Relaxed structures: Fm-3m LaTe(100) on P-3m1 Sm2O2S(0001)

3 cells of LaTe(100) on 5 of Sm2O2S(0001), with [001] along [1-100]; the film is strained by +4.2% and +0.3% in the plane and −0.4% along its normal. The learned potential PET-MAD placed the film on the substrate, for up to three pairs of terminations. DFT then relaxed up to 6 Å on each side of the interface, with the rest of the substrate held and the rest of the film rigid, and the same atoms of each slab alone.

The interface (12 La, 30 O, 15 S, 30 Sm and 12 Te atoms), relaxed in r2SCAN+rVV10:
99
Lattice="0 6.741 0 -9.7298 -3.3705 0 0 0 44.8" pbc="T T F"
O -5.838 -1.125 7.2
O -7.784 2.246 7.2
O -3.892 2.246 7.2
O -0.001 2.246 7.2
O -1.946 5.616 7.2
Sm -7.785 -2.248 7.756
Sm -5.839 1.122 7.756
Sm -1.947 1.122 7.756
Sm -3.893 4.492 7.756
Sm -0.001 4.492 7.756
S -7.786 0.001 9.605
S -3.894 0.001 9.605
S -0.002 0.001 9.605
S -5.84 3.371 9.605
S -1.948 3.371 9.605
Sm -5.842 -1.125 11.451
Sm -7.788 2.245 11.451
Sm -3.896 2.245 11.451
Sm -0.004 2.245 11.451
Sm -1.95 5.616 11.451
O -7.784 -2.247 11.987
O -5.838 1.124 11.987
O -1.946 1.123 11.987
O -3.892 4.494 11.987
O 0 4.494 11.987
O -5.838 -1.123 13.722
O -7.784 2.247 13.722
O -3.892 2.247 13.722
O 0 2.247 13.722
O -1.946 5.617 13.722
Sm -7.784 -2.247 14.325
Sm -5.838 1.124 14.325
Sm -1.946 1.123 14.325
Sm -3.892 4.494 14.325
Sm 0 4.494 14.325
S -7.784 0 16.215
S -3.892 0 16.215
S 0 0 16.215
S -5.838 3.37 16.215
S -1.946 3.37 16.215
Sm -5.838 -1.123 18.104
Sm -7.784 2.247 18.104
Sm -3.892 2.247 18.104
Sm 0 2.247 18.104
Sm -1.946 5.617 18.104
O -7.784 -2.247 18.707
O -5.838 1.124 18.707
O -1.946 1.123 18.707
O -3.892 4.494 18.707
O 0 4.494 18.707
O -5.838 -1.123 20.442
O -7.784 2.247 20.442
O -3.892 2.247 20.442
O 0 2.247 20.442
O -1.946 5.617 20.442
Sm -7.783 -2.243 21.042
Sm -5.851 1.119 21.045
Sm -1.948 1.127 21.041
Sm -3.879 4.49 21.045
Sm 0 4.482 21.039
S -0.004 6.67 22.82
S -3.938 -0.028 22.942
S -5.793 3.341 22.941
S -7.811 0.059 22.975
S -1.923 3.428 22.981
Sm -0.009 1.922 24.73
Sm -5.774 -1.152 24.836
Sm -3.969 2.212 24.849
Sm -7.8 2.364 24.838
Sm -1.94 5.723 24.846
O -7.638 -2.178 25.1
O -2.104 1.183 25.111
O -5.991 1.034 25.668
O -3.767 4.403 25.668
O -0.002 6.483 25.846
Te -0.034 3.632 27.547
La -6.461 0.726 28.031
Te -3.263 0.678 28.013
Te -6.529 4.029 28.017
La -3.325 4.115 28.035
La -0.039 0.168 28.073
La -0.041 3.959 31.102
La -3.269 0.382 31.222
La -6.561 3.753 31.226
Te -6.526 0.396 31.282
Te -0.048 0.579 31.308
Te -3.3 3.769 31.283
Te -3.292 0.447 34.396
Te -6.535 3.817 34.396
Te -0.049 3.817 34.396
La -6.537 0.447 34.533
La -0.05 0.447 34.533
La -3.293 3.817 34.533
La -3.297 0.438 37.455
La -6.54 3.808 37.455
La -0.053 3.808 37.455
Te -6.537 0.439 37.843
Te -0.051 0.439 37.843
Te -3.294 3.809 37.843

The strained slab of Fm-3m LaTe(100) alone (12 La and 12 Te atoms), relaxed in r2SCAN+rVV10:
24
Lattice="0 6.741 0 -9.7298 -3.3705 0 0 0 23.04" pbc="T T F"
Te -3.35 0.229 6.502
Te -0.107 3.545 6.498
Te -6.59 3.633 6.503
La -0.106 0.145 6.903
La -6.596 0.286 6.9
La -3.347 3.603 6.896
La -3.357 0.202 9.812
La -6.617 3.515 9.809
La -0.105 3.688 9.801
Te -6.598 0.152 9.996
Te -0.119 0.309 9.997
Te -3.359 3.575 9.991
Te -3.373 0.221 13.06
Te -6.616 3.592 13.06
Te -0.13 3.592 13.06
La -6.617 0.221 13.196
La -0.131 0.221 13.196
La -3.374 3.592 13.196
La -3.377 0.212 16.119
La -6.621 3.583 16.119
La -0.134 3.583 16.119
Te -6.618 0.214 16.506
Te -0.132 0.214 16.506
Te -3.375 3.584 16.506
